Relaxed surfaces of NbW4 (R-3m)

Miller indices refer to the conventional cell with roughly a = 4.5 Å, c = 13.8 Å. A slab's termination, or an adsorbate's site, needn't be the most stable one. Unless it was free, the lattice is the bulk crystal's, which may come from another functional.

A (11-20) slab (4 Nb and 16 W atoms), relaxed in r2SCAN:
20
Lattice="5.291 0 0 1.4417 6.8032 0 0 0 21.5494" pbc="T T F"
Nb 0 0 7.332
W 2.439 1.37 7.498
W 4.816 2.747 7.482
W 1.917 4.056 7.482
W 4.294 5.433 7.498
W 3.843 0.671 9.636
W 0.945 2.023 9.634
W 5.788 4.78 9.634
W 2.889 6.132 9.636
Nb 3.366 3.402 9.663
Nb 0 0 11.887
W 2.421 1.378 11.915
W 4.814 2.731 11.913
W 1.919 4.073 11.913
W 4.311 5.425 11.915
W 3.841 0.654 14.068
W 0.928 2.032 14.052
W 5.805 4.772 14.052
W 2.891 6.149 14.068
Nb 3.366 3.402 14.217

A (11-20) slab with CO added as an adsorbate (1 C, 4 Nb, 1 O and 16 W atoms), relaxed in r2SCAN with the first 10 atoms held:
22
Lattice="5.291 0 0 1.4417 6.8032 0 0 0 21.5494" pbc="T T F"
Nb 0 0 6.082
W 2.439 1.37 6.248
W 4.816 2.747 6.232
W 1.917 4.056 6.232
W 4.294 5.433 6.248
W 3.843 0.671 8.386
W 0.945 2.023 8.384
Nb 3.366 3.402 8.413
W 5.788 4.78 8.384
W 2.889 6.132 8.386
W 4.277 5.431 10.639
Nb 6.721 6.801 10.647
W 2.439 1.387 10.672
W 4.843 2.733 10.655
W 1.926 4.068 10.651
W 3.845 0.663 12.821
W 0.929 2.016 12.8
W 2.908 6.171 12.811
W 5.819 4.764 12.874
Nb 3.39 3.387 13.056
C 1.649 4.137 14.365
O 2.545 3.689 15.099

A (11-20) slab with CO added as an adsorbate (1 C, 4 Nb, 1 O and 16 W atoms), relaxed in r2SCAN with the first 10 atoms held:
22
Lattice="5.291 0 0 1.4417 6.8032 0 0 0 21.5494" pbc="T T F"
Nb 0 0 6.082
W 2.439 1.37 6.248
W 4.816 2.747 6.232
W 1.917 4.056 6.232
W 4.294 5.433 6.248
W 3.843 0.671 8.386
W 0.945 2.023 8.384
Nb 3.366 3.402 8.413
W 5.788 4.78 8.384
W 2.889 6.132 8.386
Nb 0.018 0 10.631
W 4.781 2.742 10.634
W 2.425 1.378 10.657
W 1.908 4.074 10.666
W 4.318 5.429 10.685
W 0.965 2.047 12.824
W 5.862 4.795 12.794
W 2.901 6.131 12.845
W 3.854 0.637 12.874
Nb 3.424 3.41 13.041
C 2.315 1.648 14.194
O 3.465 1.767 14.766

A (11-20) slab with CO added as an adsorbate (1 C, 4 Nb, 1 O and 16 W atoms), relaxed in r2SCAN with the first 10 atoms held:
22
Lattice="5.291 0 0 1.4417 6.8032 0 0 0 21.5494" pbc="T T F"
Nb 0 0 6.082
W 2.439 1.37 6.248
W 4.816 2.747 6.232
W 1.917 4.056 6.232
W 4.294 5.433 6.248
W 3.843 0.671 8.386
W 0.945 2.023 8.384
Nb 3.366 3.402 8.413
W 5.788 4.78 8.384
W 2.889 6.132 8.386
Nb 0.008 0.001 10.648
W 2.447 1.369 10.628
W 4.813 2.746 10.651
W 1.896 4.061 10.673
W 4.303 5.424 10.672
W 3.811 0.693 12.808
W 2.871 6.153 12.812
W 0.949 2.03 12.865
W 5.761 4.849 12.859
Nb 3.367 3.416 12.992
C 5.378 3.063 14.272
O 4.689 3.975 14.82

A (11-20) slab with CO added as an adsorbate (1 C, 4 Nb, 1 O and 16 W atoms), relaxed in r2SCAN with the first 10 atoms held:
22
Lattice="5.291 0 0 1.4417 6.8032 0 0 0 21.5494" pbc="T T F"
Nb 0 0 6.082
W 2.439 1.37 6.248
W 4.816 2.747 6.232
W 1.917 4.056 6.232
W 4.294 5.433 6.248
W 3.843 0.671 8.386
W 0.945 2.023 8.384
Nb 3.366 3.402 8.413
W 5.788 4.78 8.384
W 2.889 6.132 8.386
Nb 5.289 0.011 10.614
W 4.82 2.721 10.646
W 2.426 1.375 10.681
W 1.928 4.085 10.679
W 4.315 5.402 10.674
W 3.867 0.649 12.811
W 0.896 2.053 12.794
W 5.79 4.767 12.776
W 2.898 6.173 12.906
Nb 3.361 3.338 13.061
C 2.854 5.038 14.511
O 3.01 4.087 15.246
